Relaxed structures from a DFT study of Mg on Pd's site at the 1/2⟨110⟩ edge dislocation in Pd (Fm-3m)

They can include metastable forms and reference structures, such as a clean host or a free molecule. Learned potentials proposed many of the starting structures, and made any amorphous part.

The defect in the dipole's cell (MgPd743), relaxed in PBEsol with the first 502 atoms held:
744
Lattice="42.7653 0 0 0.0709 26.8455 2.3746 0 0 9.4982" pbc="T T T"
Pd 19.952 1.072 0.744
Pd 17.099 1.223 0.717
Pd 42.672 1.163 0.729
Pd 2.759 1.301 0.702
Pd 5.615 1.403 0.681
Pd 8.49 1.445 0.675
Pd 11.375 1.429 0.677
Pd 14.242 1.353 0.69
Pd 28.56 7.422 0.691
Pd 31.296 7.415 0.692
Pd 34.032 7.45 0.688
Pd 25.825 7.469 0.686
Pd 36.768 7.527 0.678
Pd 23.094 7.56 0.677
Pd 17.703 7.836 0.699
Pd 2.09 7.926 0.721
Pd 25.638 0.809 0.789
Pd 22.799 0.926 0.769
Pd 15.075 7.994 0.783
Pd 4.701 8.055 0.832
Pd 12.482 8.064 0.921
Pd 9.889 8.043 1.013
Pd 7.291 8.064 0.969
Pd 1.243 3.424 1.444
Pd 15.761 3.484 1.424
Pd 4.111 3.552 1.403
Pd 7.01 3.616 1.367
Pd 9.948 3.619 1.358
Pd 12.875 3.589 1.381
Pd 29.904 2.946 1.537
Pd 27.099 2.981 1.532
Pd 32.707 2.965 1.535
Pd 35.514 3.035 1.523
Pd 24.288 3.066 1.517
Pd 38.33 3.146 1.502
Pd 21.464 3.19 1.493
Pd 18.623 3.336 1.463
Pd 41.16 3.28 1.475
Pd 27.237 9.691 1.487
Pd 24.538 9.759 1.493
Pd 21.853 9.876 1.502
Pd 19.187 10.027 1.525
Pd 40.721 9.968 1.505
Pd 0.616 10.122 1.538
Pd 16.535 10.191 1.566
Pd 3.267 10.27 1.586
Pd 5.924 10.349 1.65
Pd 13.882 10.313 1.624
Pd 22.004 16.691 1.582
Pd 19.348 16.853 1.617
Pd 16.674 16.993 1.633
Pd 3.171 17.056 1.639
Pd 5.872 17.128 1.643
Pd 11.281 17.143 1.644
Pd 13.982 17.092 1.639
Pd 8.577 17.154 1.645
Pd 11.226 10.348 1.686
Pd 8.577 10.352 1.699
Pd 8.475 5.786 1.98
Pd 11.438 5.781 2
Pd 14.426 5.729 2.107
Pd 5.493 5.775 2.059
Pd 39.642 5.413 2.242
Pd 20.17 5.457 2.229
Pd 42.453 5.544 2.21
Pd 17.334 5.599 2.187
Pd 2.546 5.68 2.16
Pd 25.754 5.236 2.28
Pd 28.529 5.183 2.29
Pd 31.3 5.176 2.292
Pd 34.073 5.216 2.284
Pd 22.97 5.331 2.259
Pd 36.852 5.298 2.267
Pd 23.247 12.076 2.317
Pd 20.579 12.222 2.337
Pd 4.317 26.004 2.342
Pd 12.827 26.043 2.337
Pd 7.152 26.075 2.332
Pd 9.99 26.089 2.332
Pd 17.918 12.384 2.362
Pd 1.894 12.47 2.375
Pd 15.253 12.525 2.39
Pd 4.564 12.58 2.404
Pd 7.238 12.622 2.434
Pd 9.909 12.623 2.443
Pd 12.581 12.602 2.422
Pd 20.831 19.043 2.447
Pd 4.473 19.346 2.444
Pd 15.414 19.299 2.449
Pd 7.209 19.397 2.438
Pd 9.945 19.406 2.438
Pd 12.681 19.374 2.441
Pd 24.215 25.512 2.43
Pd 21.361 25.654 2.402
Pd 18.509 25.806 2.376
Pd 1.48 25.888 2.362
Pd 15.665 25.943 2.352
Pd 18.136 19.185 2.457
Pd 9.933 1.444 3.05
Pd 21.734 7.62 3.048
Pd 38.132 7.58 3.047
Pd 40.849 7.706 3.042
Pd 21.376 0.997 3.132
Pd 18.526 1.148 3.105
Pd 41.248 1.09 3.115
Pd 1.333 1.235 3.09
Pd 15.671 1.293 3.078
Pd 4.186 1.359 3.065
Pd 7.05 1.432 3.051
Pd 12.811 1.399 3.056
Pd 27.192 7.44 3.064
Pd 29.928 7.414 3.066
Pd 32.664 7.428 3.065
Pd 24.458 7.51 3.056
Pd 35.4 7.484 3.058
Pd 0.767 7.849 3.065
Pd 19.036 7.759 3.056
Pd 16.382 7.917 3.107
Pd 3.401 8 3.143
Pd 21.947 14.417 3.14
Pd 27.057 0.769 3.169
Pd 24.219 0.863 3.154
Pd 13.777 8.047 3.224
Pd 19.286 14.579 3.166
Pd 16.62 14.729 3.186
Pd 3.207 14.797 3.197
Pd 13.942 14.833 3.203
Pd 5.89 14.87 3.212
Pd 8.575 14.893 3.223
Pd 11.259 14.882 3.219
Pd 3.027 21.535 3.233
Pd 16.91 21.475 3.249
Pd 5.805 21.612 3.218
Pd 8.577 21.646 3.212
Pd 11.348 21.633 3.215
Pd 14.124 21.575 3.226
Pd 5.997 8.076 3.279
Pd 22.554 21.204 3.323
Pd 19.713 21.346 3.279
Pd 8.589 8.047 3.383
Pd 11.187 8.053 3.356
Pd 8.476 3.621 3.733
Pd 11.417 3.611 3.74
Pd 17.194 3.412 3.819
Pd 42.581 3.352 3.835
Pd 2.674 3.493 3.799
Pd 14.322 3.546 3.776
Pd 5.555 3.595 3.758
Pd 31.305 2.949 3.912
Pd 25.695 3.018 3.901
Pd 28.502 2.957 3.91
Pd 34.11 2.994 3.905
Pd 22.878 3.124 3.88
Pd 36.921 3.086 3.888
Pd 39.743 3.211 3.863
Pd 20.046 3.261 3.853
Pd 25.887 9.719 3.865
Pd 23.193 9.812 3.871
Pd 20.518 9.949 3.886
Pd 42.053 10.044 3.894
Pd 17.86 10.109 3.918
Pd 1.941 10.2 3.935
Pd 4.595 10.321 3.991
Pd 12.553 10.34 4.032
Pd 15.209 10.262 3.968
Pd 20.678 16.774 3.976
Pd 18.014 16.927 4.001
Pd 15.33 17.049 4.011
Pd 4.52 17.098 4.015
Pd 7.224 17.146 4.019
Pd 12.632 17.124 4.016
Pd 9.929 17.153 4.02
Pd 21.264 23.466 4.046
Pd 18.42 23.614 4.015
Pd 1.553 23.69 3.998
Pd 15.594 23.741 3.99
Pd 4.367 23.796 3.978
Pd 12.782 23.831 3.973
Pd 7.174 23.86 3.968
Pd 9.977 23.872 3.967
Pd 9.901 10.349 4.076
Pd 7.252 10.355 4.055
Pd 6.989 5.788 4.382
Pd 9.954 5.783 4.352
Pd 12.933 5.767 4.423
Pd 4.006 5.738 4.491
Pd 15.892 5.67 4.529
Pd 24.363 5.279 4.645
Pd 21.572 5.391 4.62
Pd 38.245 5.352 4.63
Pd 18.758 5.527 4.585
Pd 41.043 5.477 4.601
Pd 1.108 5.613 4.563
Pd 27.142 5.204 4.661
Pd 29.914 5.174 4.666
Pd 32.686 5.19 4.664
Pd 35.461 5.252 4.652
Pd 24.585 12.019 4.683
Pd 21.912 12.145 4.7
Pd 19.249 12.303 4.723
Pd 0.562 12.397 4.736
Pd 42.824 25.82 4.747
Pd 17.086 25.878 4.738
Pd 2.899 25.951 4.726
Pd 5.735 26.046 4.71
Pd 14.246 25.999 4.718
Pd 8.571 26.089 4.706
Pd 11.409 26.073 4.708
Pd 3.228 12.533 4.763
Pd 16.587 12.46 4.75
Pd 5.901 12.609 4.794
Pd 8.574 12.625 4.817
Pd 11.244 12.617 4.81
Pd 13.917 12.572 4.78
Pd 22.162 18.965 4.8
Pd 19.489 19.117 4.83
Pd 16.778 19.246 4.829
Pd 3.105 19.305 4.824
Pd 14.048 19.342 4.819
Pd 5.841 19.377 4.815
Pd 8.577 19.406 4.812
Pd 11.313 19.395 4.813
Pd 22.787 25.58 4.791
Pd 19.934 25.73 4.764
Pd 5.615 1.403 5.43
Pd 8.49 1.445 5.424
Pd 11.375 1.429 5.426
Pd 14.242 1.353 5.44
Pd 28.56 7.422 5.44
Pd 31.296 7.415 5.441
Pd 34.032 7.45 5.437
Pd 25.825 7.469 5.435
Pd 36.768 7.527 5.427
Pd 23.094 7.56 5.426
Pd 39.493 7.641 5.417
Pd 20.381 7.686 5.423
Pd 17.703 7.836 5.448
Pd 42.196 7.776 5.423
Pd 25.638 0.809 5.538
Pd 22.799 0.926 5.518
Pd 19.952 1.072 5.493
Pd 17.099 1.223 5.466
Pd 42.672 1.163 5.478
Pd 2.759 1.301 5.452
Pd 2.09 7.926 5.47
Pd 15.075 7.994 5.532
Pd 23.279 14.343 5.501
Pd 20.617 14.498 5.528
Pd 4.701 8.055 5.581
Pd 1.869 14.739 5.564
Pd 17.954 14.658 5.551
Pd 4.548 14.841 5.579
Pd 15.282 14.788 5.569
Pd 7.233 14.886 5.593
Pd 9.917 14.891 5.597
Pd 12.601 14.864 5.586
Pd 18.308 21.413 5.638
Pd 15.515 21.529 5.611
Pd 4.417 21.579 5.599
Pd 7.191 21.635 5.588
Pd 9.963 21.645 5.587
Pd 12.735 21.609 5.594
Pd 7.291 8.064 5.718
Pd 12.482 8.064 5.67
Pd 21.126 21.276 5.673
Pd 9.889 8.043 5.763
Pd 7.01 3.616 6.116
Pd 9.948 3.619 6.107
Pd 12.875 3.589 6.13
Pd 21.464 3.19 6.242
Pd 18.623 3.336 6.212
Pd 41.16 3.28 6.225
Pd 1.243 3.424 6.193
Pd 15.761 3.484 6.173
Pd 4.111 3.552 6.153
Pd 27.237 9.691 6.236
Pd 24.538 9.759 6.242
Pd 29.904 2.946 6.286
Pd 27.099 2.981 6.281
Pd 32.707 2.965 6.284
Pd 35.514 3.035 6.272
Pd 24.288 3.066 6.266
Pd 38.33 3.146 6.251
Pd 21.853 9.876 6.251
Pd 19.187 10.027 6.274
Pd 40.721 9.968 6.254
Pd 0.616 10.122 6.287
Pd 16.535 10.191 6.316
Pd 3.267 10.27 6.336
Pd 22.004 16.691 6.331
Pd 5.771 23.834 6.346
Pd 8.575 23.873 6.341
Pd 11.379 23.858 6.343
Pd 5.924 10.349 6.399
Pd 11.226 10.348 6.435
Pd 13.882 10.313 6.373
Pd 8.577 10.352 6.448
Pd 19.348 16.853 6.366
Pd 16.674 16.993 6.382
Pd 3.171 17.056 6.388
Pd 5.872 17.128 6.392
Pd 11.281 17.143 6.393
Pd 13.982 17.092 6.388
Pd 8.577 17.154 6.395
Pd 22.693 23.391 6.439
Pd 19.839 23.541 6.404
Pd 2.961 23.748 6.362
Pd 17.005 23.681 6.376
Pd 14.187 23.792 6.355
Pd 8.475 5.786 6.729
Pd 11.438 5.781 6.749
Pd 5.493 5.775 6.808
Pd 17.334 5.599 6.937
Pd 2.546 5.68 6.909
Pd 14.426 5.729 6.856
Pd 25.754 5.236 7.029
Pd 28.529 5.183 7.039
Pd 31.3 5.176 7.041
Pd 34.073 5.216 7.034
Pd 22.97 5.331 7.008
Pd 36.852 5.298 7.016
Pd 39.642 5.413 6.991
Pd 20.17 5.457 6.978
Pd 42.453 5.544 6.959
Pd 23.247 12.076 7.066
Pd 20.579 12.222 7.086
Pd 17.918 12.384 7.111
Pd 1.894 12.47 7.124
Pd 15.253 12.525 7.139
Pd 18.509 25.806 7.125
Pd 1.48 25.888 7.111
Pd 15.665 25.943 7.102
Pd 4.317 26.004 7.091
Pd 12.827 26.043 7.086
Pd 7.152 26.075 7.082
Pd 9.99 26.089 7.081
Pd 4.564 12.58 7.153
Pd 7.238 12.622 7.183
Pd 9.909 12.623 7.192
Pd 12.581 12.602 7.171
Pd 20.831 19.043 7.196
Pd 18.136 19.185 7.206
Pd 4.473 19.346 7.193
Pd 15.414 19.299 7.198
Pd 7.209 19.397 7.187
Pd 9.945 19.406 7.187
Pd 12.681 19.374 7.19
Pd 24.215 25.512 7.179
Pd 21.361 25.654 7.152
Pd 1.333 1.235 7.839
Pd 15.671 1.293 7.827
Pd 4.186 1.359 7.814
Pd 7.05 1.432 7.799
Pd 9.933 1.444 7.799
Pd 12.811 1.399 7.805
Pd 27.192 7.44 7.813
Pd 29.928 7.414 7.815
Pd 32.664 7.428 7.814
Pd 24.458 7.51 7.805
Pd 35.4 7.484 7.807
Pd 21.734 7.62 7.797
Pd 38.132 7.58 7.796
Pd 40.849 7.706 7.791
Pd 0.767 7.849 7.814
Pd 19.036 7.759 7.804
Pd 27.057 0.769 7.918
Pd 24.219 0.863 7.903
Pd 21.376 0.997 7.88
Pd 18.526 1.148 7.854
Pd 41.248 1.09 7.864
Pd 16.382 7.917 7.856
Pd 3.401 8 7.892
Pd 21.947 14.417 7.889
Pd 19.286 14.579 7.915
Pd 16.62 14.729 7.935
Pd 3.207 14.797 7.946
Pd 13.777 8.047 7.973
Pd 5.997 8.076 8.028
Pd 13.942 14.833 7.953
Pd 5.89 14.87 7.961
Pd 8.575 14.893 7.972
Pd 11.259 14.883 7.968
Pd 19.713 21.346 8.029
Pd 3.027 21.535 7.982
Pd 16.91 21.475 7.998
Pd 5.805 21.612 7.967
Pd 8.577 21.646 7.961
Pd 11.348 21.633 7.964
Pd 14.124 21.575 7.975
Pd 8.589 8.047 8.132
Pd 11.187 8.053 8.105
Pd 22.554 21.204 8.073
Pd 2.674 3.493 8.548
Pd 14.322 3.546 8.525
Pd 5.555 3.595 8.507
Pd 8.476 3.621 8.482
Pd 11.417 3.611 8.489
Pd 22.878 3.124 8.629
Pd 36.921 3.086 8.637
Pd 39.743 3.211 8.612
Pd 20.046 3.261 8.602
Pd 17.194 3.412 8.568
Pd 42.581 3.352 8.584
Pd 25.887 9.719 8.614
Pd 23.193 9.812 8.62
Pd 20.518 9.949 8.635
Pd 42.053 10.044 8.642
Pd 31.305 2.949 8.66
Pd 25.695 3.018 8.65
Pd 28.502 2.957 8.659
Pd 34.11 2.994 8.654
Pd 17.86 10.109 8.667
Pd 1.941 10.2 8.684
Pd 4.595 10.321 8.74
Pd 15.209 10.262 8.717
Pd 20.678 16.774 8.725
Pd 18.014 16.927 8.75
Pd 1.553 23.69 8.748
Pd 15.594 23.741 8.739
Pd 4.367 23.796 8.727
Pd 12.782 23.831 8.722
Pd 7.174 23.86 8.717
Pd 9.977 23.872 8.716
Pd 9.901 10.349 8.825
Pd 12.553 10.34 8.781
Pd 7.252 10.355 8.804
Pd 15.33 17.049 8.76
Pd 4.52 17.098 8.764
Pd 7.224 17.146 8.768
Pd 12.632 17.124 8.765
Pd 9.929 17.153 8.769
Pd 21.264 23.466 8.795
Pd 18.42 23.614 8.764
Pd 6.989 5.788 9.131
Pd 9.954 5.783 9.101
Pd 4.006 5.738 9.24
Pd 12.933 5.767 9.172
Pd 18.758 5.527 9.334
Pd 1.108 5.613 9.312
Pd 15.892 5.67 9.278
Pd 27.142 5.204 9.41
Pd 29.914 5.174 9.415
Pd 32.686 5.19 9.413
Pd 24.363 5.279 9.394
Pd 35.461 5.252 9.401
Pd 21.572 5.391 9.368
Pd 38.245 5.352 9.379
Pd 41.043 5.477 9.35
Pd 24.585 12.02 9.431
Pd 21.912 12.145 9.449
Pd 19.249 12.303 9.472
Pd 0.562 12.397 9.485
Pd 3.228 12.533 9.512
Pd 16.587 12.46 9.499
Pd 5.901 12.609 9.543
Pd 13.917 12.572 9.529
Pd 22.162 18.965 9.549
Pd 22.787 25.58 9.54
Pd 19.934 25.73 9.513
Pd 42.824 25.82 9.496
Pd 17.086 25.878 9.487
Pd 2.899 25.951 9.474
Pd 5.735 26.046 9.459
Pd 14.246 25.999 9.467
Pd 8.571 26.089 9.455
Pd 11.409 26.073 9.457
Pd 8.574 12.625 9.566
Pd 11.244 12.617 9.559
Pd 19.489 19.117 9.579
Pd 16.778 19.246 9.578
Pd 3.105 19.305 9.573
Pd 14.048 19.342 9.568
Pd 5.841 19.377 9.564
Pd 8.577 19.406 9.561
Pd 11.313 19.395 9.562
Pd 39.493 7.641 10.166
Pd 20.381 7.686 10.172
Pd 42.196 7.776 10.172
Pd 23.279 14.343 10.25
Pd 20.617 14.498 10.277
Pd 1.869 14.739 10.313
Pd 17.954 14.658 10.3
Pd 4.548 14.841 10.328
Pd 15.282 14.788 10.318
Pd 7.233 14.886 10.342
Pd 9.917 14.891 10.346
Pd 12.601 14.864 10.335
Pd 4.417 21.579 10.348
Pd 7.191 21.635 10.337
Pd 9.963 21.645 10.336
Pd 12.735 21.609 10.343
Pd 21.126 21.276 10.422
Pd 18.308 21.413 10.386
Pd 15.515 21.529 10.36
Pd 2.961 23.748 11.111
Pd 17.005 23.681 11.125
Pd 5.771 23.834 11.095
Pd 14.187 23.792 11.104
Pd 8.575 23.873 11.09
Pd 11.379 23.858 11.092
Pd 22.693 23.391 11.188
Pd 19.839 23.541 11.153
Pd 28.473 0.745 0.798
Pd 31.313 0.736 0.798
Pd 34.15 0.783 0.793
Pd 36.985 0.882 0.776
Pd 39.825 1.016 0.753
Pd 29.941 9.667 1.483
Pd 32.646 9.68 1.484
Pd 35.348 9.732 1.488
Pd 38.043 9.829 1.492
Pd 24.657 16.542 1.531
Pd 27.317 16.475 1.466
Pd 35.273 16.514 1.51
Pd 37.927 16.633 1.569
Pd 40.584 16.792 1.608
Pd 0.486 16.939 1.63
Pd 28.674 18.766 2.141
Pd 31.306 18.782 2.115
Mg 33.889 18.778 2.21
Pd 28.609 11.936 2.282
Pd 31.293 11.933 2.279
Pd 25.926 11.978 2.299
Pd 33.977 11.964 2.29
Pd 36.66 12.034 2.307
Pd 39.333 12.164 2.322
Pd 41.997 12.319 2.346
Pd 26.084 18.764 2.269
Pd 36.459 18.825 2.359
Pd 23.482 18.883 2.39
Pd 39.119 18.984 2.438
Pd 35.696 25.47 2.438
Pd 38.549 25.598 2.411
Pd 41.399 25.746 2.384
Pd 41.797 19.131 2.46
Pd 1.742 19.255 2.455
Pd 27.072 25.413 2.452
Pd 29.946 25.383 2.459
Pd 32.834 25.398 2.455
Pd 38.404 0.946 3.14
Pd 27.288 14.213 3.078
Pd 29.96 14.201 3.056
Pd 32.629 14.214 3.065
Pd 24.614 14.282 3.111
Pd 35.303 14.254 3.098
Pd 37.973 14.362 3.126
Pd 29.892 0.733 3.173
Pd 32.732 0.751 3.171
Pd 35.567 0.827 3.161
Pd 40.636 14.515 3.154
Pd 0.534 14.67 3.179
Pd 37.319 21.146 3.343
Pd 40.188 21.29 3.292
Pd 0.236 21.425 3.26
Pd 25.467 21.078 3.408
Pd 28.452 21.037 3.511
Pd 31.408 21.042 3.529
Pd 34.355 21.05 3.471
Pd 28.643 16.472 3.813
Pd 31.294 16.482 3.799
Pd 33.945 16.49 3.846
Pd 28.589 9.675 3.859
Pd 31.293 9.67 3.857
Pd 33.997 9.701 3.86
Pd 36.698 9.775 3.864
Pd 39.385 9.895 3.87
Pd 25.985 16.497 3.874
Pd 23.33 16.611 3.933
Pd 36.602 16.56 3.913
Pd 39.257 16.71 3.964
Pd 41.917 16.869 3.996
Pd 1.827 17.002 4.01
Pd 41.485 23.556 4.024
Pd 27.01 23.223 4.13
Pd 32.864 23.219 4.143
Pd 24.126 23.32 4.086
Pd 35.774 23.28 4.099
Pd 38.635 23.406 4.057
Pd 29.932 23.205 4.153
Pd 29.988 18.781 4.479
Pd 32.593 18.769 4.517
Pd 27.385 18.754 4.571
Pd 29.951 11.932 4.653
Pd 32.635 11.942 4.657
Pd 27.267 11.951 4.664
Pd 35.32 11.988 4.672
Pd 37.998 12.093 4.688
Pd 40.666 12.24 4.707
Pd 24.788 18.81 4.711
Pd 35.181 18.769 4.668
Pd 37.789 18.902 4.772
Pd 40.448 19.06 4.829
Pd 0.383 19.197 4.835
Pd 28.506 25.389 4.832
Pd 31.39 25.384 4.831
Pd 34.27 25.426 4.824
Pd 25.642 25.455 4.818
Pd 37.126 25.532 4.801
Pd 39.975 25.671 4.772
Pd 28.624 14.203 5.439
Pd 31.295 14.202 5.431
Pd 28.474 0.743 5.547
Pd 31.313 0.734 5.547
Pd 34.15 0.782 5.542
Pd 36.984 0.882 5.526
Pd 39.825 1.017 5.502
Pd 25.95 14.239 5.47
Pd 33.967 14.213 5.46
Pd 36.64 14.295 5.488
Pd 39.305 14.437 5.515
Pd 41.967 14.595 5.542
Pd 41.598 21.36 5.649
Pd 1.633 21.484 5.62
Pd 23.999 21.133 5.733
Pd 38.765 21.217 5.687
Pd 26.962 21.044 5.842
Pd 35.869 21.087 5.764
Pd 29.926 21.036 5.902
Pd 32.883 21.036 5.879
Pd 29.941 9.667 6.231
Pd 32.645 9.678 6.232
Pd 35.349 9.73 6.236
Pd 38.043 9.83 6.24
Pd 27.315 16.475 6.216
Pd 29.967 16.474 6.173
Pd 32.618 16.474 6.189
Pd 24.657 16.543 6.281
Pd 35.276 16.504 6.256
Pd 37.93 16.63 6.316
Pd 40.583 16.793 6.358
Pd 0.485 16.94 6.38
Pd 40.062 23.482 6.414
Pd 0.137 23.626 6.385
Pd 28.468 23.207 6.52
Pd 31.403 23.206 6.521
Pd 34.327 23.229 6.495
Pd 25.565 23.261 6.484
Pd 37.205 23.336 6.454
Pd 28.677 18.766 6.89
Pd 31.275 18.772 6.868
Pd 28.609 11.936 7.031
Pd 31.293 11.93 7.027
Pd 25.926 11.978 7.048
Pd 33.978 11.955 7.041
Pd 33.88 18.749 6.966
Pd 26.086 18.763 7.017
Pd 36.66 12.033 7.055
Pd 39.334 12.163 7.071
Pd 41.997 12.319 7.095
Pd 36.485 18.825 7.1
Pd 23.481 18.883 7.139
Pd 41.4 25.746 7.133
Pd 39.11 18.985 7.188
Pd 41.791 19.132 7.21
Pd 1.742 19.255 7.204
Pd 27.073 25.413 7.202
Pd 29.95 25.378 7.206
Pd 32.835 25.395 7.2
Pd 35.697 25.469 7.188
Pd 38.55 25.599 7.161
Pd 27.288 14.213 7.827
Pd 29.959 14.198 7.805
Pd 32.63 14.204 7.816
Pd 35.304 14.248 7.849
Pd 29.893 0.732 7.922
Pd 32.732 0.752 7.92
Pd 35.566 0.826 7.91
Pd 38.403 0.946 7.889
Pd 24.614 14.282 7.861
Pd 37.974 14.36 7.876
Pd 40.636 14.517 7.903
Pd 0.534 14.67 7.928
Pd 40.186 21.292 8.043
Pd 0.235 21.425 8.009
Pd 37.325 21.148 8.098
Pd 34.376 21.045 8.202
Pd 25.47 21.077 8.159
Pd 28.455 21.035 8.262
Pd 31.402 21.036 8.268
Pd 28.589 9.674 8.608
Pd 31.293 9.667 8.606
Pd 33.997 9.699 8.609
Pd 36.697 9.774 8.613
Pd 39.385 9.895 8.619
Pd 25.987 16.497 8.624
Pd 28.645 16.471 8.564
Pd 31.295 16.472 8.551
Pd 33.946 16.482 8.598
Pd 23.33 16.611 8.682
Pd 36.602 16.559 8.666
Pd 39.253 16.714 8.715
Pd 41.914 16.87 8.746
Pd 1.826 17.003 8.759
Pd 24.127 23.32 8.835
Pd 38.634 23.408 8.808
Pd 41.485 23.556 8.774
Pd 27.013 23.223 8.879
Pd 29.938 23.204 8.9
Pd 32.87 23.214 8.883
Pd 35.764 23.273 8.852
Pd 29.982 18.777 9.243
Pd 27.381 18.753 9.322
Pd 32.586 18.764 9.274
Pd 29.95 11.926 9.401
Pd 32.635 11.939 9.407
Pd 27.267 11.951 9.413
Pd 35.319 11.989 9.423
Pd 37.999 12.088 9.436
Pd 35.172 18.766 9.419
Pd 40.666 12.24 9.456
Pd 24.787 18.809 9.46
Pd 37.78 18.907 9.536
Pd 37.123 25.529 9.549
Pd 39.975 25.672 9.521
Pd 40.443 19.061 9.579
Pd 0.381 19.196 9.582
Pd 28.51 25.388 9.58
Pd 31.394 25.382 9.579
Pd 34.267 25.424 9.573
Pd 25.643 25.455 9.567
Pd 25.951 14.239 10.219
Pd 28.624 14.201 10.188
Pd 31.291 14.192 10.178
Pd 33.965 14.227 10.205
Pd 36.643 14.288 10.235
Pd 39.306 14.436 10.264
Pd 41.967 14.595 10.291
Pd 38.761 21.219 10.441
Pd 41.598 21.359 10.399
Pd 1.633 21.483 10.369
Pd 23.998 21.133 10.481
Pd 35.847 21.089 10.522
Pd 26.964 21.045 10.592
Pd 32.856 21.041 10.62
Pd 29.934 21.038 10.655
Pd 29.975 16.476 10.924
Pd 32.623 16.486 10.944
Pd 0.137 23.626 11.134
Pd 25.565 23.261 11.232
Pd 37.201 23.336 11.201
Pd 40.062 23.482 11.163
Pd 28.47 23.208 11.269
Pd 31.399 23.215 11.28
Pd 34.316 23.226 11.25
